Relaxed structures: I-4 Cu2ZnGeTe4(001) on Fm-3m MgSe(100)

2 cells of Cu2ZnGeTe4(001) on 5 of MgSe(100), with [110] along [01-3]; the film is strained by +1.7% and +1.7% in the plane and −2.1% along its normal. The learned potential PET-MAD placed the film on the substrate, for up to three pairs of terminations. DFT then relaxed up to 6 Å on each side of the interface, with the rest of the substrate held and the rest of the film rigid, and the same atoms of each slab alone.

The interface (16 Cu, 8 Ge, 35 Mg, 35 Se, 32 Te and 8 Zn atoms), relaxed in r2SCAN+rVV10:
134
Lattice="3.8544 7.7089 0 -7.7089 3.8544 0 0 0 53.76" pbc="T T F"
Se -1.921 1.92 6.755
Se -5.775 5.774 6.755
Se -1.921 5.774 6.755
Se 1.933 5.774 6.755
Se -1.921 9.629 6.755
Mg -3.849 3.851 6.968
Mg 0.005 3.851 6.968
Mg -3.849 7.705 6.968
Mg 0.005 7.705 6.968
Mg -3.849 11.56 6.968
Mg -1.926 1.928 9.492
Mg -5.781 5.783 9.492
Mg -1.926 5.783 9.492
Mg 1.928 5.783 9.492
Mg -1.926 9.637 9.492
Se -3.856 3.852 9.599
Se -0.002 3.852 9.599
Se -3.856 7.706 9.599
Se -0.002 7.706 9.599
Se 3.853 7.706 9.599
Mg 0 0 12.287
Se -1.927 1.927 12.287
Mg -3.854 3.854 12.287
Mg 0 3.854 12.287
Se -5.782 5.782 12.287
Se -1.927 5.782 12.287
Se 1.927 5.782 12.287
Mg -3.854 7.709 12.287
Mg 0 7.709 12.287
Se -1.927 9.636 12.287
Se 0 0 15.012
Mg -1.927 1.927 15.012
Se -3.854 3.854 15.012
Se 0 3.854 15.012
Mg -5.782 5.782 15.012
Mg -1.927 5.782 15.012
Mg 1.927 5.782 15.012
Se -3.854 7.709 15.012
Se 0 7.709 15.012
Mg -1.927 9.636 15.012
Mg 0 0 17.738
Se -1.927 1.927 17.738
Mg -3.854 3.854 17.738
Mg 0 3.854 17.738
Se -5.782 5.782 17.738
Se -1.927 5.782 17.738
Se 1.927 5.782 17.738
Mg -3.854 7.709 17.738
Mg 0 7.709 17.738
Se -1.927 9.636 17.738
Se -3.859 3.87 20.383
Mg -1.907 9.629 20.436
Mg -1.894 1.918 20.474
Se -0.006 3.887 20.465
Mg -5.825 5.796 20.489
Mg -1.924 5.794 20.48
Mg 1.926 5.777 20.54
Se -3.843 7.712 20.482
Se -0.008 7.694 20.481
Se -3.84 11.527 20.463
Mg -3.813 3.893 22.941
Se -1.904 1.965 23.104
Mg -0.011 3.852 23.243
Se -5.848 5.726 23.182
Mg -3.965 7.651 23.178
Mg 0.107 7.712 23.215
Mg 3.798 7.696 23.211
Se -1.897 9.565 23.197
Se -2.003 5.821 23.3
Se 1.931 5.753 23.273
Ge -4.626 2.849 25.415
Cu -3.102 4.878 25.528
Te -0.732 4.254 26.262
Te 0.602 8.45 26.259
Te -4.651 6.704 26.393
Te -3.227 10.796 26.36
Cu -2.339 2.804 27.602
Zn -0.377 6.443 27.613
Cu -3.98 8.755 27.746
Zn -6.09 5.034 27.79
Te -0.451 2.004 29.193
Te -4.18 3.737 29.171
Te 1.682 5.627 29.164
Te -2.17 7.646 29.158
Cu 0.648 3.782 30.64
Ge -3.206 5.709 30.642
Ge 2.576 7.636 30.642
Cu -1.279 9.564 30.64
Te -1.226 4.774 32.124
Te -5.184 6.651 32.122
Te 0.598 8.578 32.122
Te -3.153 10.555 32.124
Zn -2.247 2.824 33.566
Cu -6.102 4.753 33.562
Cu -0.32 6.68 33.562
Zn -4.174 8.606 33.566
Te -0.293 1.804 35.005
Te -4.205 3.838 35.005
Te 1.577 5.765 35.005
Te -2.221 7.585 35.005
Ge 0.649 3.782 36.485
Cu -3.206 5.709 36.483
Cu 2.575 7.636 36.483
Ge -1.278 9.563 36.485
Te -1.329 4.724 37.964
Te -5.08 6.701 37.966
Te 0.702 8.628 37.966
Te -3.257 10.505 37.964
Cu -2.247 2.826 39.404
Zn -6.102 4.751 39.408
Zn -0.32 6.678 39.408
Cu -4.174 8.607 39.404
Te -0.35 1.91 40.848
Te -4.148 3.731 40.847
Te 1.634 5.658 40.847
Te -2.277 7.692 40.848
Cu 0.648 3.782 42.325
Ge -3.206 5.709 42.327
Ge 2.576 7.636 42.327
Cu -1.279 9.564 42.325
Te -3.121 10.644 43.735
Te 0.612 8.555 43.774
Te -1.257 4.788 43.889
Te -5.165 6.71 43.867
Zn -2.387 2.854 45.285
Cu -0.318 6.722 45.307
Zn -3.987 8.626 45.316
Cu -6.174 4.803 45.389
Cu 3.294 7.187 46.006
Te -4.586 3.181 46.759
Te 1.498 5.528 46.786
Te -1.81 8.252 46.765
Te -0.529 1.859 46.961
Ge -5.728 6.671 47.081

The strained slab of I-4 Cu2ZnGeTe4(001) alone (16 Cu, 8 Ge, 32 Te and 8 Zn atoms), relaxed in r2SCAN+rVV10:
64
Lattice="3.8544 7.7089 0 -7.7089 3.8544 0 0 0 34.56" pbc="T T F"
Ge -4.401 2.833 6.751
Te -5.179 6.604 6.912
Te -0.868 4.456 7.029
Te 0.854 8.417 6.984
Cu -3.301 4.937 7.156
Te -3.086 10.361 7.23
Zn -0.373 6.544 8.449
Cu -2.423 2.842 8.469
Zn -6.319 4.905 8.474
Cu -4.157 8.307 8.483
Te 1.714 5.628 9.941
Te -0.494 2.025 10.001
Te -4.281 3.805 10.024
Te -2.2 7.674 9.996
Cu 0.687 3.776 11.456
Ge -3.167 5.703 11.458
Ge 2.615 7.631 11.458
Cu -1.24 9.558 11.456
Te -1.187 4.768 12.939
Te -5.145 6.646 12.937
Te 0.637 8.573 12.937
Te -3.114 10.55 12.939
Zn -2.208 2.818 14.381
Cu -6.063 4.747 14.377
Cu -0.281 6.675 14.377
Zn -4.136 8.6 14.381
Te -0.255 1.798 15.82
Te -4.166 3.832 15.821
Te 1.616 5.759 15.821
Te -2.182 7.58 15.82
Ge 0.688 3.776 17.3
Cu -3.168 5.704 17.298
Cu 2.614 7.631 17.298
Ge -1.24 9.558 17.3
Te -1.291 4.718 18.78
Te -5.041 6.695 18.782
Te 0.74 8.622 18.782
Te -3.218 10.5 18.78
Cu -2.208 2.82 20.22
Zn -6.063 4.745 20.223
Zn -0.281 6.673 20.223
Cu -4.136 8.602 20.22
Te -0.311 1.905 21.663
Te -4.109 3.725 21.663
Te 1.673 5.653 21.663
Te -2.239 7.686 21.663
Cu 0.687 3.776 23.14
Ge -3.167 5.703 23.143
Ge 2.615 7.631 23.143
Cu -1.24 9.558 23.14
Te 0.651 8.549 24.59
Te -3.082 10.638 24.551
Te -1.218 4.783 24.704
Te -5.126 6.705 24.683
Zn -2.348 2.849 26.1
Cu -0.28 6.717 26.123
Zn -3.949 8.62 26.131
Cu -6.135 4.797 26.204
Cu 3.333 7.182 26.822
Te -4.547 3.176 27.574
Te 1.536 5.523 27.602
Te -1.771 8.246 27.58
Te -0.491 1.853 27.776
Ge -5.689 6.666 27.896
